Relaxed structures: F-43m ZnSe(110) on Fm-3m Ba2MgWO6(110)

2 cells of ZnSe(110) on 1 of Ba2MgWO6(110), with [001] along [1-10]; the film is strained by +1.2% and +1.2% in the plane and −0.7% along its normal. The learned potential PET-MAD placed the film on the substrate, for up to three pairs of terminations. DFT then relaxed up to 6 Å on each side of the interface, with the rest of the substrate held and the rest of the film rigid, and the same atoms of each slab alone.

The interface (14 Ba, 7 Mg, 42 O, 20 Se, 7 W and 20 Zn atoms), relaxed in r2SCAN+rVV10:
110
Lattice="5.7104 0 0 0 8.0757 0 0 0 53.76" pbc="T T F"
O 1.409 4.038 7.048
O 4.299 4.038 7.048
W 5.709 4.04 8.151
O 5.707 2.029 8.297
Ba 2.855 2.199 8.333
Ba 2.856 5.879 8.335
O 5.709 6.047 8.295
Mg 5.709 0.002 8.624
O 1.367 4.038 9.705
O 4.342 4.039 9.703
O 1.541 8.074 9.774
O 4.168 8.073 9.773
Ba 0.001 2.101 11.145
Ba 0 5.977 11.146
W 2.856 0.001 11.204
O 2.855 1.92 11.185
Mg 2.855 4.038 11.161
O 2.853 6.156 11.188
O 1.49 0 12.542
O 4.22 0 12.542
O 1.365 4.038 12.668
O 4.346 4.038 12.668
Mg 0 0 14.032
Ba 2.855 2.019 14.032
O 0 2.108 14.032
W 0 4.038 14.032
O 0 5.968 14.032
Ba 2.855 6.057 14.032
O 1.365 4.038 15.397
O 4.346 4.038 15.397
O 1.49 0 15.523
O 4.22 0 15.523
W 2.855 0 16.888
O 2.855 1.93 16.888
Ba 0 2.019 16.888
Mg 2.855 4.038 16.888
Ba 0 6.057 16.888
O 2.855 6.146 16.888
O 1.49 0 18.253
O 4.22 0 18.253
O 1.365 4.038 18.378
O 4.346 4.038 18.378
Mg 0 0 19.743
Ba 2.855 2.019 19.743
O 0 2.108 19.743
W 0 4.038 19.743
O 0 5.968 19.743
Ba 2.855 6.057 19.743
O 1.365 4.038 21.108
O 4.346 4.038 21.108
O 1.486 0 21.26
O 4.231 0 21.269
W 2.854 0.001 22.587
O 2.857 1.921 22.593
Ba 0.005 2.091 22.633
Mg 2.858 4.038 22.625
Ba 0.005 5.986 22.633
O 2.857 6.156 22.594
O 1.522 0.001 24.01
O 4.161 0.001 24.028
O 4.379 4.038 24.048
O 1.403 4.038 24.118
Mg 5.697 0 25.193
O 0.008 2.049 25.456
Ba 2.839 2.139 25.458
Ba 2.839 5.938 25.456
O 0.008 6.028 25.454
W 5.673 4.039 25.584
O 4.26 4.04 26.665
O 1.325 4.04 26.84
Se 3.138 1.938 28.745
Zn 1.867 4.045 28.723
Se 3.137 6.154 28.742
Zn 1.983 0.008 29.441
Se 0.259 4.046 30.639
Zn 4.515 2.088 30.735
Zn 4.514 6.003 30.733
Se 0.125 0.007 30.878
Se 3.063 2.047 32.731
Zn 1.616 4.046 32.697
Se 3.063 6.044 32.731
Zn 1.686 0.008 32.783
Se 0.203 0.009 34.713
Zn 4.502 2.028 34.713
Se 0.203 4.046 34.713
Zn 4.502 6.066 34.713
Zn 1.647 0.009 36.695
Se 3.058 2.027 36.694
Zn 1.647 4.047 36.695
Se 3.058 6.065 36.694
Se 0.203 0.009 38.676
Zn 4.502 2.028 38.676
Se 0.203 4.046 38.676
Zn 4.502 6.066 38.676
Zn 1.647 0.009 40.658
Se 3.058 2.027 40.657
Zn 1.647 4.047 40.658
Se 3.058 6.065 40.657
Zn 4.511 2.034 42.614
Zn 4.511 6.072 42.614
Se 0.218 0.014 42.651
Se 0.218 4.052 42.651
Se 3.053 2.037 44.6
Se 3.053 6.075 44.6
Zn 1.639 0.019 44.688
Zn 1.639 4.056 44.688
Zn 4.915 2.038 46.11
Zn 4.915 6.076 46.11
Se 0.317 0.019 46.729
Se 0.317 4.056 46.729

The strained slab of F-43m ZnSe(110) alone (20 Se and 20 Zn atoms), relaxed in r2SCAN+rVV10:
40
Lattice="5.7104 0 0 0 8.0757 0 0 0 32" pbc="T T F"
Se 3.181 2.034 6.956
Se 3.182 6.072 6.955
Zn 2.071 0.015 7.575
Zn 2.071 4.053 7.575
Zn 4.504 2.033 8.998
Zn 4.504 6.071 8.998
Se 0.208 0.013 9.086
Se 0.208 4.051 9.086
Se 3.084 2.029 11.035
Se 3.084 6.066 11.035
Zn 1.667 0.01 11.072
Zn 1.667 4.048 11.072
Se 0.211 0.004 13.028
Zn 4.51 2.023 13.029
Se 0.211 4.042 13.028
Zn 4.51 6.061 13.029
Zn 1.654 0.004 15.01
Se 3.066 2.023 15.01
Zn 1.654 4.042 15.01
Se 3.066 6.061 15.01
Se 0.211 0.004 16.991
Zn 4.51 2.023 16.992
Se 0.211 4.042 16.991
Zn 4.51 6.061 16.992
Zn 1.654 0.004 18.973
Se 3.066 2.023 18.973
Zn 1.654 4.042 18.973
Se 3.066 6.061 18.973
Zn 4.519 2.029 20.93
Zn 4.519 6.067 20.93
Se 0.226 0.01 20.967
Se 0.226 4.048 20.967
Se 3.061 2.032 22.916
Se 3.061 6.07 22.916
Zn 1.646 0.014 23.003
Zn 1.646 4.052 23.003
Zn 4.923 2.033 24.426
Zn 4.923 6.071 24.426
Se 0.325 0.014 25.045
Se 0.325 4.052 25.045
